Relaxed structures: Fm-3m Co2MnGa(100) on P-6m2 WC(10-10)

1 cell of Co2MnGa(100) on 2 of WC(10-10), with [01-1] along [1-213]; the film is strained by +2.6% and +0.1% in the plane and −1.5% along its normal. The learned potential PET-MAD placed the film on the substrate, for up to three pairs of terminations. DFT then relaxed up to 6 Å on each side of the interface, with the rest of the substrate held and the rest of the film rigid, and the same atoms of each slab alone.

The interface (10 C, 10 Co, 5 Ga, 5 Mn and 10 W atoms), relaxed in r2SCAN+rVV10:
40
Lattice="2.8329 2.9049 0 -2.8329 2.9049 0 0 0 38.4" pbc="T T F"
W -0.002 2.905 6.732
W 2.83 2.905 6.732
C 1.413 1.452 7.458
C 1.413 4.357 7.458
W -0.001 1.452 9.163
W -0.002 4.357 9.163
C -1.421 2.905 10.019
C 1.411 2.905 10.019
W 0 0 11.693
W 0 2.905 11.693
C -1.416 1.453 12.531
C 1.416 1.453 12.531
W 0 1.451 14.204
W 0 4.356 14.2
C -1.417 2.903 15.042
C 1.416 2.903 15.042
W 0 2.903 16.712
W 0 5.806 16.712
C -1.371 1.45 17.5
C 1.37 1.45 17.5
Mn 0 1.448 19.111
Ga 0 4.352 19.174
Co -1.417 2.9 20.573
Co 1.417 2.9 20.572
Ga 0 1.447 21.999
Mn 0 4.351 21.977
Co -1.417 2.9 23.37
Co 1.417 2.899 23.369
Mn 0 1.447 24.772
Ga -0.001 4.352 24.772
Co -1.417 2.9 26.166
Co 1.416 2.9 26.166
Ga 0 1.447 27.559
Mn -0.001 4.352 27.559
Co -1.417 2.9 28.953
Co 1.416 2.9 28.953
Mn 0 1.447 30.346
Ga -0.001 4.352 30.346
Co -1.417 2.9 31.74
Co 1.416 2.9 31.74

The strained slab of Fm-3m Co2MnGa(100) alone (10 Co, 5 Ga and 5 Mn atoms), relaxed in r2SCAN+rVV10:
20
Lattice="2.8329 2.9049 0 -2.8329 2.9049 0 0 0 25.6" pbc="T T F"
Mn 0.002 1.451 6.498
Ga 0.002 4.356 6.622
Co -1.414 2.903 7.888
Co 1.418 2.904 7.888
Ga 0.002 1.451 9.319
Mn 0.002 4.356 9.332
Co -1.414 2.903 10.703
Co 1.418 2.904 10.703
Mn 0.002 1.451 12.103
Ga 0.002 4.356 12.103
Co -1.414 2.903 13.497
Co 1.419 2.903 13.497
Ga 0.002 1.451 14.89
Mn 0.002 4.356 14.89
Co -1.414 2.903 16.284
Co 1.419 2.903 16.284
Mn 0.002 1.451 17.677
Ga 0.002 4.356 17.677
Co -1.414 2.903 19.071
Co 1.419 2.903 19.071

The interface (10 C, 10 Co, 5 Ga, 5 Mn and 10 W atoms), relaxed in r2SCAN+rVV10:
40
Lattice="2.8329 2.9049 0 -2.8329 2.9049 0 0 0 38.4" pbc="T T F"
W -0.002 2.905 6.806
W 2.83 2.905 6.806
C 1.413 1.452 7.533
C 1.413 4.357 7.533
W -0.001 1.452 9.237
W -0.002 4.357 9.237
C -1.421 2.905 10.093
C 1.411 2.905 10.093
W 0 0 11.768
W 0 2.905 11.768
C -1.416 1.453 12.606
C 1.416 1.453 12.606
W 0 1.452 14.282
W 0 4.357 14.282
C -1.416 2.905 15.129
C 1.417 2.905 15.13
W -2.832 2.905 16.802
W 0 2.905 16.801
C 1.417 1.456 17.628
C 1.417 4.353 17.628
Co 0.001 1.452 19.003
Co 0.001 4.357 19.003
Ga -1.415 2.904 20.465
Mn 1.418 2.904 20.478
Co 0.002 1.452 21.841
Co 0.002 4.357 21.841
Mn -1.414 2.904 23.247
Ga 1.419 2.904 23.247
Co 0.002 1.452 24.636
Co 0.003 4.356 24.636
Ga -1.414 2.904 26.029
Mn 1.419 2.904 26.029
Co 0.002 1.452 27.423
Co 0.003 4.356 27.423
Mn -1.414 2.904 28.817
Ga 1.419 2.904 28.817
Co 0.002 1.452 30.21
Co 0.003 4.356 30.21
Ga -1.414 2.904 31.604
Mn 1.419 2.904 31.604

The strained slab of Fm-3m Co2MnGa(100) alone (10 Co, 5 Ga and 5 Mn atoms), relaxed in r2SCAN+rVV10:
20
Lattice="2.8329 2.9049 0 -2.8329 2.9049 0 0 0 25.6" pbc="T T F"
Co 0.008 1.446 6.384
Co 0.006 4.356 6.385
Ga -1.411 2.903 7.9
Mn 1.421 2.903 7.93
Co 0.005 1.45 9.313
Co 0.004 4.356 9.312
Mn -1.411 2.903 10.695
Ga 1.421 2.903 10.715
Co 0.005 1.451 12.103
Co 0.005 4.356 12.103
Ga -1.412 2.903 13.497
Mn 1.421 2.903 13.497
Co 0.005 1.451 14.89
Co 0.005 4.356 14.89
Mn -1.412 2.903 16.284
Ga 1.421 2.903 16.284
Co 0.005 1.451 17.677
Co 0.005 4.356 17.677
Ga -1.412 2.903 19.071
Mn 1.421 2.903 19.071
